Relaxed structures: Fd-3m YPt2(100) on I4/mmm NbGa3(001)

1 cell of YPt2(100) on 2 of NbGa3(001), with [01-1] along [110]; the film is strained by −1.0% and −1.0% in the plane and +1.2% along its normal. The learned potential PET-MAD placed the film on the substrate, for up to three pairs of terminations. DFT then relaxed up to 6 Å on each side of the interface, with the rest of the substrate held and the rest of the film rigid, and the same atoms of each slab alone.

The interface (18 Ga, 6 Nb, 14 Pt and 7 Y atoms), relaxed in r2SCAN+rVV10:
45
Lattice="3.7789 3.7789 0 -3.7789 3.7789 0 0 0 38.4" pbc="T T F"
Ga -1.894 3.784 6.539
Ga 1.885 3.784 6.539
Ga 0.001 1.897 6.551
Ga 0.001 5.676 6.551
Ga -1.884 1.889 8.711
Ga -1.883 5.668 8.711
Nb -3.776 3.777 8.873
Nb 0.003 3.777 8.873
Ga 0.003 1.89 10.972
Ga -1.888 3.781 10.972
Ga 1.891 3.781 10.972
Ga 0.003 5.668 10.972
Nb -1.889 1.893 13.149
Ga 0 0.004 13.219
Nb 1.891 1.892 13.152
Ga 0.002 3.781 13.219
Ga -0.006 1.892 15.379
Ga -1.891 3.779 15.374
Ga 1.891 3.79 15.379
Ga 0.006 5.675 15.374
Nb -0.024 0.031 17.491
Nb 0.022 3.76 17.47
Ga -1.849 5.635 17.783
Ga -1.979 1.987 18.031
Pt 0.04 1.873 19.666
Pt 1.917 3.756 19.658
Y -0.892 4.695 20.456
Pt 0.114 7.432 21.531
Pt -1.751 1.759 21.665
Y 1.045 2.771 22.457
Pt -1.745 3.786 23.397
Pt 0.147 5.671 23.551
Y -0.838 0.883 24.404
Pt 0.075 3.711 25.388
Pt -1.815 5.601 25.388
Y -2.76 2.766 26.353
Pt 0.074 1.819 27.304
Pt 1.966 3.716 27.303
Y -0.873 4.66 28.216
Pt -1.827 1.836 29.232
Pt 0.06 7.495 29.259
Y 1.01 2.766 30.041
Pt -1.772 3.757 31.134
Pt 0.027 5.539 31.128
Y 2.9 4.653 31.904

The strained slab of Fd-3m YPt2(100) alone (14 Pt and 7 Y atoms), relaxed in r2SCAN+rVV10:
21
Lattice="3.7789 3.7789 0 -3.7789 3.7789 0 0 0 25.6" pbc="T T F"
Pt 0.061 1.821 6.681
Pt 1.886 3.641 6.784
Y -0.912 4.624 7.338
Pt -1.787 1.829 8.571
Pt -3.692 3.738 8.556
Y 0.975 2.732 9.416
Pt -0.083 5.456 10.249
Pt -1.985 3.553 10.603
Y 2.863 4.62 11.422
Pt 0.073 3.721 12.346
Pt -1.817 5.61 12.346
Y -2.761 2.776 13.311
Pt 0.072 1.829 14.262
Pt 1.965 3.726 14.261
Y -0.874 4.669 15.174
Pt -1.829 1.846 16.19
Pt -3.72 3.726 16.217
Y 1.009 2.776 16.999
Pt -1.774 3.767 18.092
Pt 0.025 5.549 18.085
Y -0.881 0.884 18.862

The interface (18 Ga, 6 Nb, 14 Pt and 7 Y atoms), relaxed in r2SCAN+rVV10:
45
Lattice="3.7789 3.7789 0 -3.7789 3.7789 0 0 0 38.4" pbc="T T F"
Ga -3.769 3.772 6.552
Ga 0.009 3.773 6.552
Nb -1.885 1.888 7.027
Nb -1.885 5.667 7.027
Ga 0.004 1.89 9.062
Ga -1.885 3.778 9.062
Ga 1.894 3.778 9.062
Ga 0.004 5.669 9.062
Ga -1.886 1.888 11.177
Ga -1.886 5.667 11.177
Nb -3.777 3.778 11.315
Nb 0.002 3.778 11.315
Ga 0.007 1.881 13.438
Ga -1.895 3.783 13.438
Ga 1.906 3.783 13.434
Ga 0.007 5.682 13.434
Ga 0.004 3.779 15.516
Ga -3.774 3.78 15.698
Nb -1.877 5.677 15.657
Nb 1.888 5.663 15.68
Ga 0.018 1.936 17.776
Ga -1.839 3.793 17.776
Ga 1.853 3.816 17.843
Ga 0.041 5.628 17.843
Pt -3.767 3.787 19.534
Pt -1.889 5.664 19.725
Y -0.886 2.888 20.53
Pt 2.016 3.883 21.58
Pt 0.11 5.79 21.58
Y -2.755 4.799 22.478
Pt 0.032 3.807 23.397
Pt -1.862 1.912 23.532
Y -0.868 6.685 24.411
Pt 0.086 1.97 25.377
Pt -1.803 3.86 25.377
Y 1.031 4.805 26.343
Pt -3.693 3.857 27.294
Pt -1.801 5.754 27.292
Y -0.861 2.919 28.206
Pt 1.963 3.875 29.221
Pt 0.072 5.754 29.248
Y 1.022 1.025 30.03
Pt -1.761 2.016 31.124
Pt 0.038 3.799 31.117
Y 2.911 2.913 31.893

The interface (18 Ga, 6 Nb, 14 Pt and 7 Y atoms), relaxed in r2SCAN+rVV10:
45
Lattice="3.7789 3.7789 0 -3.7789 3.7789 0 0 0 40.32" pbc="T T F"
Ga 0.001 1.897 7.385
Ga -1.894 3.784 7.372
Ga 1.885 3.784 7.372
Ga 0.001 5.676 7.385
Ga -1.884 1.889 9.545
Ga -1.883 5.668 9.545
Nb -3.776 3.777 9.706
Nb 0.003 3.777 9.706
Ga 0.003 1.89 11.805
Ga -1.888 3.781 11.805
Ga 1.891 3.781 11.805
Ga 0.003 5.668 11.805
Nb -1.886 5.669 13.992
Nb 1.89 5.666 13.982
Ga 0.002 0.002 14.06
Ga 0.002 3.777 14.055
Ga -0.013 1.896 16.215
Ga -1.88 3.772 16.211
Ga 1.878 3.788 16.223
Ga 0.019 5.658 16.214
Nb 0.01 0.015 18.258
Nb -0.037 3.778 18.367
Ga -1.87 5.673 18.467
Ga 1.73 5.69 19.088
Pt 0.164 1.746 20.361
Y 2.718 2.969 21.086
Pt -0.09 4.008 21.894
Pt -1.929 2.141 22.031
Y 0.876 1.084 23.045
Pt -0.166 5.904 23.845
Pt 1.69 4.021 23.96
Y -1.043 3.016 24.887
Pt -0.121 0.185 25.826
Pt 1.769 2.075 25.826
Y 0.824 4.909 26.792
Pt -0.121 2.075 27.758
Pt -2.01 3.964 27.758
Y 2.683 2.992 28.674
Pt -2.007 2.084 29.683
Pt -0.103 3.981 29.683
Y 0.759 1.07 30.505
Pt 1.835 3.985 31.607
Pt -0.124 5.93 31.589
Y -1.123 2.971 32.514
Pt 1.379 1.703 33.022

The strained slab of Fd-3m YPt2(100) alone (14 Pt and 7 Y atoms), relaxed in r2SCAN+rVV10:
21
Lattice="3.7789 3.7789 0 -3.7789 3.7789 0 0 0 25.6" pbc="T T F"
Pt 0.265 1.74 6.582
Y 2.849 2.93 7.056
Pt -1.992 2.174 7.98
Pt -0.174 3.999 7.976
Y 0.948 1.052 9.063
Pt 1.859 3.916 9.777
Pt -0.012 5.791 9.972
Y -0.984 2.984 10.922
Pt -0.102 0.211 11.829
Pt 1.788 2.101 11.829
Y 0.843 4.935 12.795
Pt -0.102 2.101 13.76
Pt -1.991 3.99 13.76
Y 2.702 3.018 14.677
Pt -1.988 2.11 15.685
Pt -0.083 4.007 15.685
Y 0.778 1.096 16.508
Pt 1.854 4.011 17.609
Pt -0.105 5.956 17.592
Y -1.104 2.997 18.517
Pt 1.398 1.729 19.025
